Computed properties of Y2Ti2Rh3 (R-3m)

This crystal was modelled from Y2Hf2Ir3 (R-3m; itself a constructed crystal) by replacing Ir by Rh, then replacing Hf by Ti.

Method
r2SCAN: meta-GGA DFT (VASP), gave the structure
PBEsol: plane-wave DFT (GPAW), relaxed for itself
MACE-MPA-0: machine-learned potential, relaxed for itself
BEEF-vdW: plane-wave DFT (VASP), relaxed for itself

Computing times, on virtual CPUs of a shared Intel Xeon server
Method | k-points | One run
r2SCAN (VASP) | 10×10×10 | not given
PBEsol (GPAW) | 10×10×10 | 6.4 min on 8 CPUs
BEEF-vdW (VASP) | 10×10×10 | not given
MACE-MPA-0 | n/a | under 1 s on 1 CPU
PBEsol+DMFT (w2dynamics) | 10×10×10 | not given
One run is the wall time to compute the 7-atom cell from scratch, at fixed geometry with those k-points, plus any analysis of its bands, orbitals and charges, which differs between methods. DMFT's k-points and times are for primitive cells, which can have fewer atoms, and one run covers its bands and all the iterations of its loop.

BEEF-vdW is a GGA with nonlocal correlation for dispersion forces, fitted with surface chemistry in mind. The density of states is a broadened average over interpolated bands, and can be 20% or more from the value at the Fermi level itself.

Structure
The crystal is trigonal (R-3m). Its primitive cell in extended XYZ format, in Å:
7
Lattice="-2.1674 3.7541 0 2.1674 3.7541 0 -2.1674 -1.2514 -8.6568" pbc="T T T"
Y 0 2.503 -5.596
Y -2.167 3.754 -3.06
Ti -2.167 1.251 -7.689
Ti 0 5.005 -0.968
Rh 0 0 0
Rh 0 2.503 -1.646
Rh -2.167 3.754 -7.011

Stability
At 0 K, MACE-MPA-0 finds no imaginary vibration in a supercell of 28 atoms.

Properties
Property | r2SCAN | PBEsol | MACE-MPA-0 | BEEF-vdW
Formation energy (eV/atom) | −0.764 | −0.682 | −0.667 | −0.666
Volume per atom (Å³) | 20.12 | 19.49 | 20.56 | 20.32
Bulk modulus (GPa) | n/a | n/a | 56 | n/a
Density of states at E_F (states/eV per atom) | 0.58 | 0.67 | n/a | 0.70

It has no band gap in r2SCAN, and the states at the Fermi level are mainly Ti d, Y d and Rh d. Dynamical mean-field theory (PBEsol+DMFT in w2dynamics; U = 4.5 eV and J = 0.67 eV on Rh d; U = 3.7 eV and J = 0.57 eV on Ti d) describes the paramagnet at 600 K. Such results depend on U and J. The paramagnet is a Fermi liquid. It has a mass enhancement of 1.1 and no large unscreened d moment.